Relaxed structures from a DFT study of Al(N(CH3)2)(acac) adsorbed on Al-terminated RuAl(100)

They can include metastable forms and reference structures, such as a clean host or a free molecule. Learned potentials proposed many of the starting structures, and made any amorphous part.

A slab (Al73C7H13NO2Ru54), relaxed in rev-vdW-DF2 with the first 72 atoms held:
150
Lattice="12.6974 0 0 0 12.6974 0 0 0 27.5" pbc="T T F"
Al 0 0 6
Al 4.233 0 6
Al 8.465 0 6
Al 2.116 2.116 6
Al 6.349 2.116 6
Al 10.581 2.116 6
Al 0 4.233 6
Al 4.233 4.233 6
Al 8.465 4.233 6
Al 2.116 6.349 6
Al 6.349 6.349 6
Al 10.581 6.349 6
Al 0 8.465 6
Al 4.233 8.465 6
Al 8.465 8.465 6
Al 2.116 10.581 6
Al 6.349 10.581 6
Al 10.581 10.581 6
Ru 2.116 0 7.496
Ru 6.349 0 7.496
Ru 10.581 0 7.496
Ru 0 2.116 7.496
Ru 4.233 2.116 7.496
Ru 8.465 2.116 7.496
Ru 2.116 4.233 7.496
Ru 6.349 4.233 7.496
Ru 10.581 4.233 7.496
Ru 0 6.349 7.496
Ru 4.233 6.349 7.496
Ru 8.465 6.349 7.496
Ru 2.116 8.465 7.496
Ru 6.349 8.465 7.496
Ru 10.581 8.465 7.496
Ru 0 10.581 7.496
Ru 4.233 10.581 7.496
Ru 8.465 10.581 7.496
Al 0 0 8.993
Al 4.233 0 8.993
Al 8.465 0 8.993
Al 2.116 2.116 8.993
Al 6.349 2.116 8.993
Al 10.581 2.116 8.993
Al 0 4.233 8.993
Al 4.233 4.233 8.993
Al 8.465 4.233 8.993
Al 2.116 6.349 8.993
Al 6.349 6.349 8.993
Al 10.581 6.349 8.993
Al 0 8.465 8.993
Al 4.233 8.465 8.993
Al 8.465 8.465 8.993
Al 2.116 10.581 8.993
Al 6.349 10.581 8.993
Al 10.581 10.581 8.993
Ru 2.116 0 10.489
Ru 6.349 0 10.489
Ru 10.581 0 10.489
Ru 0 2.116 10.489
Ru 4.233 2.116 10.489
Ru 8.465 2.116 10.489
Ru 2.116 4.233 10.489
Ru 6.349 4.233 10.489
Ru 10.581 4.233 10.489
Ru 0 6.349 10.489
Ru 4.233 6.349 10.489
Ru 8.465 6.349 10.489
Ru 2.116 8.465 10.489
Ru 6.349 8.465 10.489
Ru 10.581 8.465 10.489
Ru 0 10.581 10.489
Ru 4.233 10.581 10.489
Ru 8.465 10.581 10.489
Al 6.346 2.123 11.946
Al 2.123 6.346 11.948
Al 10.572 6.316 11.931
Al 0.018 8.473 11.941
Al 4.215 0.001 11.953
Al 8.492 0.021 11.977
Al 12.67 0.003 11.997
Al 2.107 2.109 11.958
Al 10.584 2.088 11.976
Al 0.004 4.216 11.952
Al 4.233 4.237 11.951
Al 8.461 4.251 11.962
Al 6.359 6.36 11.967
Al 4.252 8.466 11.963
Al 8.441 8.458 11.964
Al 2.118 10.587 11.956
Al 6.335 10.572 11.951
Al 10.597 10.611 11.966
Ru 10.569 8.403 13.417
Ru 8.463 10.6 13.441
Ru 6.329 0.006 13.507
Ru 4.224 2.124 13.516
Ru 8.454 2.121 13.515
Ru 12.691 2.089 13.543
Ru 2.119 4.231 13.521
Ru 6.348 4.247 13.519
Ru 10.581 4.242 13.503
Ru 0.007 6.334 13.515
Ru 4.24 6.352 13.531
Ru 2.131 8.458 13.513
Ru 0.012 10.599 13.529
Ru 4.236 10.586 13.528
Ru 2.097 -0.001 13.562
Ru 8.472 6.395 13.597
Ru 6.389 8.479 13.578
Ru 10.567 12.662 13.851
Al 12.687 8.463 14.713
Al 10.591 10.339 14.742
Al 4.223 0.006 14.768
Al 2.114 2.127 14.781
Al 6.338 2.133 14.755
Al 10.56 2.193 14.778
Al 0.001 4.213 14.762
Al 4.234 4.234 14.775
Al 8.464 4.242 14.766
Al 2.12 6.348 14.768
Al 6.351 6.36 14.798
Al 10.599 6.355 14.774
Al 4.254 8.474 14.773
Al 2.119 10.562 14.772
Al 6.38 10.598 14.779
Al 8.318 0.022 14.868
Al 0.075 0.003 15.008
Al 8.519 8.588 14.998
Al 10.445 12.235 16.371
O 10.318 10.403 16.599
O 8.683 12.555 16.819
C 9.152 9.518 16.915
N 12.201 12.642 17.073
H 11.846 2.04 17.232
H 10.47 7.869 17.419
H 0.068 10.616 17.361
H 6.136 0.271 17.458
C 8.05 10.307 17.489
C 7.831 11.646 17.479
C 12.372 1.234 17.769
H 0.743 1.514 17.817
C 0.199 11.591 17.847
C 9.673 8.47 17.889
H 1.28 11.819 17.904
H 7.302 9.718 18.03
H 8.864 7.783 18.184
C 6.704 12.342 18.17
H 6.015 11.622 18.631
H 11.98 1.185 18.801
H 10.092 8.931 18.803
H 12.502 11.526 18.877
H 7.09 0.319 18.953

A slab (Al73C7H13NO2Ru54), relaxed in rev-vdW-DF2 with the first 72 atoms held:
150
Lattice="12.6974 0 0 0 12.6974 0 0 0 27.5" pbc="T T F"
Al 0 0 6
Al 4.233 0 6
Al 8.465 0 6
Al 2.116 2.116 6
Al 6.349 2.116 6
Al 10.581 2.116 6
Al 0 4.233 6
Al 4.233 4.233 6
Al 8.465 4.233 6
Al 2.116 6.349 6
Al 6.349 6.349 6
Al 10.581 6.349 6
Al 0 8.465 6
Al 4.233 8.465 6
Al 8.465 8.465 6
Al 2.116 10.581 6
Al 6.349 10.581 6
Al 10.581 10.581 6
Ru 2.116 0 7.496
Ru 6.349 0 7.496
Ru 10.581 0 7.496
Ru 0 2.116 7.496
Ru 4.233 2.116 7.496
Ru 8.465 2.116 7.496
Ru 2.116 4.233 7.496
Ru 6.349 4.233 7.496
Ru 10.581 4.233 7.496
Ru 0 6.349 7.496
Ru 4.233 6.349 7.496
Ru 8.465 6.349 7.496
Ru 2.116 8.465 7.496
Ru 6.349 8.465 7.496
Ru 10.581 8.465 7.496
Ru 0 10.581 7.496
Ru 4.233 10.581 7.496
Ru 8.465 10.581 7.496
Al 0 0 8.993
Al 4.233 0 8.993
Al 8.465 0 8.993
Al 2.116 2.116 8.993
Al 6.349 2.116 8.993
Al 10.581 2.116 8.993
Al 0 4.233 8.993
Al 4.233 4.233 8.993
Al 8.465 4.233 8.993
Al 2.116 6.349 8.993
Al 6.349 6.349 8.993
Al 10.581 6.349 8.993
Al 0 8.465 8.993
Al 4.233 8.465 8.993
Al 8.465 8.465 8.993
Al 2.116 10.581 8.993
Al 6.349 10.581 8.993
Al 10.581 10.581 8.993
Ru 2.116 0 10.489
Ru 6.349 0 10.489
Ru 10.581 0 10.489
Ru 0 2.116 10.489
Ru 4.233 2.116 10.489
Ru 8.465 2.116 10.489
Ru 2.116 4.233 10.489
Ru 6.349 4.233 10.489
Ru 10.581 4.233 10.489
Ru 0 6.349 10.489
Ru 4.233 6.349 10.489
Ru 8.465 6.349 10.489
Ru 2.116 8.465 10.489
Ru 6.349 8.465 10.489
Ru 10.581 8.465 10.489
Ru 0 10.581 10.489
Ru 4.233 10.581 10.489
Ru 8.465 10.581 10.489
Al 6.344 2.117 11.944
Al 10.588 2.118 11.948
Al 8.465 4.236 11.947
Al 12.695 4.226 11.95
Al 6.35 6.347 11.949
Al 10.581 6.349 11.948
Al 2.117 6.35 11.943
Al 8.468 8.463 11.947
Al 6.343 10.58 11.948
Al 8.459 12.695 11.944
Al 4.192 0.002 12.004
Al 2.115 2.081 11.984
Al 4.235 4.226 11.951
Al 4.234 8.471 11.95
Al 12.696 8.479 11.956
Al 2.11 10.614 11.998
Al 10.596 10.58 11.956
Al 0.033 12.693 12.007
Ru 10.561 0.001 13.507
Ru 0.003 2.105 13.531
Ru 4.238 2.096 13.513
Ru 8.459 2.12 13.506
Ru 2.116 4.246 13.501
Ru 6.351 4.236 13.517
Ru 10.578 4.24 13.514
Ru 0 6.348 13.527
Ru 4.235 6.342 13.528
Ru 8.466 6.349 13.53
Ru 2.118 8.456 13.503
Ru 6.358 8.46 13.508
Ru 10.579 8.458 13.511
Ru 4.224 10.606 13.515
Ru 8.458 10.576 13.517
Ru 6.344 12.693 13.508
Ru 0.022 10.601 13.571
Ru 2.109 12.68 13.885
Al 10.567 2.128 14.746
Al 4.25 8.48 14.732
Al 10.578 10.571 14.745
Al 8.45 0.001 14.757
Al 6.348 2.119 14.75
Al 2.152 2.21 14.803
Al 4.238 4.208 14.76
Al 8.464 4.228 14.768
Al 12.694 4.222 14.757
Al 6.348 6.349 14.772
Al 10.583 6.35 14.774
Al 2.119 6.357 14.766
Al 8.467 8.467 14.771
Al 12.696 8.473 14.76
Al 6.327 10.575 14.76
Al 2.171 10.429 14.934
Al 4.367 0.016 15.038
Al 12.518 0.022 14.954
Al 1.952 12.601 16.484
O 2.3 10.791 16.828
N 0.084 0.061 16.966
C 4.315 0.136 17.164
H 0.271 2.17 17.177
H 12.422 10.684 17.244
H 5.371 2.031 17.288
H 3.291 8.363 17.41
H 6.419 0.592 17.515
O 3.037 0.764 17.542
H 11.37 1.52 17.636
C 3.446 10.504 17.586
C 5.422 1.016 17.722
C 12.462 1.322 17.66
C 4.4 11.446 17.73
C 12.167 11.644 17.711
H 11.064 11.751 17.721
C 3.431 9.14 18.187
H 5.276 11.177 18.332
H 0.088 1.28 18.714
H 4.366 8.936 18.724
H 5.312 1.13 18.817
H 12.519 11.627 18.757
H 2.586 9.029 18.888

A slab (Al73C7H13NO2Ru54), relaxed in rev-vdW-DF2 with the first 72 atoms held:
150
Lattice="12.6974 0 0 0 12.6974 0 0 0 27.5" pbc="T T F"
Al 0 0 6
Al 4.233 0 6
Al 8.465 0 6
Al 2.116 2.116 6
Al 6.349 2.116 6
Al 10.581 2.116 6
Al 0 4.233 6
Al 4.233 4.233 6
Al 8.465 4.233 6
Al 2.116 6.349 6
Al 6.349 6.349 6
Al 10.581 6.349 6
Al 0 8.465 6
Al 4.233 8.465 6
Al 8.465 8.465 6
Al 2.116 10.581 6
Al 6.349 10.581 6
Al 10.581 10.581 6
Ru 2.116 0 7.496
Ru 6.349 0 7.496
Ru 10.581 0 7.496
Ru 0 2.116 7.496
Ru 4.233 2.116 7.496
Ru 8.465 2.116 7.496
Ru 2.116 4.233 7.496
Ru 6.349 4.233 7.496
Ru 10.581 4.233 7.496
Ru 0 6.349 7.496
Ru 4.233 6.349 7.496
Ru 8.465 6.349 7.496
Ru 2.116 8.465 7.496
Ru 6.349 8.465 7.496
Ru 10.581 8.465 7.496
Ru 0 10.581 7.496
Ru 4.233 10.581 7.496
Ru 8.465 10.581 7.496
Al 0 0 8.993
Al 4.233 0 8.993
Al 8.465 0 8.993
Al 2.116 2.116 8.993
Al 6.349 2.116 8.993
Al 10.581 2.116 8.993
Al 0 4.233 8.993
Al 4.233 4.233 8.993
Al 8.465 4.233 8.993
Al 2.116 6.349 8.993
Al 6.349 6.349 8.993
Al 10.581 6.349 8.993
Al 0 8.465 8.993
Al 4.233 8.465 8.993
Al 8.465 8.465 8.993
Al 2.116 10.581 8.993
Al 6.349 10.581 8.993
Al 10.581 10.581 8.993
Ru 2.116 0 10.489
Ru 6.349 0 10.489
Ru 10.581 0 10.489
Ru 0 2.116 10.489
Ru 4.233 2.116 10.489
Ru 8.465 2.116 10.489
Ru 2.116 4.233 10.489
Ru 6.349 4.233 10.489
Ru 10.581 4.233 10.489
Ru 0 6.349 10.489
Ru 4.233 6.349 10.489
Ru 8.465 6.349 10.489
Ru 2.116 8.465 10.489
Ru 6.349 8.465 10.489
Ru 10.581 8.465 10.489
Ru 0 10.581 10.489
Ru 4.233 10.581 10.489
Ru 8.465 10.581 10.489
Al 4.239 0.003 11.95
Al 2.117 2.116 11.948
Al 6.345 2.113 11.946
Al 0.001 4.233 11.947
Al 4.231 4.235 11.95
Al 8.466 4.231 11.935
Al 2.119 6.347 11.949
Al 6.344 6.351 11.944
Al 10.585 6.357 11.948
Al 4.234 8.462 11.945
Al 12.695 8.466 11.949
Al 2.109 10.582 11.942
Al 10.585 2.1 11.955
Al 8.469 8.495 11.977
Al 6.378 10.585 11.979
Al 10.552 10.587 12.003
Al 8.47 12.665 11.998
Al 12.683 12.696 11.957
Ru 2.124 0.001 13.529
Ru 0.004 2.12 13.505
Ru 4.228 2.119 13.511
Ru 8.465 2.132 13.488
Ru 2.117 4.233 13.531
Ru 6.348 4.242 13.521
Ru 10.582 4.235 13.527
Ru 0.004 6.344 13.511
Ru 4.233 6.349 13.522
Ru 8.464 6.326 13.493
Ru 2.125 8.464 13.52
Ru 6.351 8.469 13.502
Ru 10.581 8.485 13.525
Ru 0.008 10.581 13.516
Ru 4.209 10.582 13.5
Ru 6.362 12.695 13.526
Ru 10.557 12.668 13.575
Ru 8.478 10.596 13.997
Al 6.337 2.127 14.748
Al 0.001 0.015 14.751
Al 4.249 0.011 14.77
Al 2.115 2.116 14.771
Al 10.589 2.111 14.756
Al 0 4.23 14.77
Al 4.235 4.232 14.77
Al 8.463 4.221 14.764
Al 2.116 6.351 14.77
Al 6.345 6.359 14.769
Al 10.589 6.363 14.753
Al 8.46 8.327 14.798
Al 0.013 8.449 14.752
Al 4.241 8.46 14.77
Al 2.103 10.579 14.771
Al 6.208 10.574 14.809
Al 8.44 0.209 14.937
Al 10.776 10.551 15
Al 8.579 10.717 16.482
O 8.385 12.551 16.846
N 10.448 10.505 17.016
H 10.228 8.396 17.194
H 10.907 12.56 17.284
H 7.394 2.324 17.379
H 11.816 9.018 17.712
C 10.729 9.233 17.704
O 7.5 10.135 17.79
H 12.187 11.432 17.821
C 11.092 11.594 17.774
H 9.059 2.186 17.945
C 7.941 0.359 18.026
C 8.031 1.83 18.148
H 10.376 9.267 18.751
H 10.707 11.642 18.809
C 7.197 10.831 18.883
C 7.412 12.211 18.998
H 7.712 2.176 19.139
H 5.595 9.599 19.572
H 7.1 12.683 19.93
C 6.533 10.036 19.957
H 7.17 9.188 20.258
H 6.305 10.645 20.84
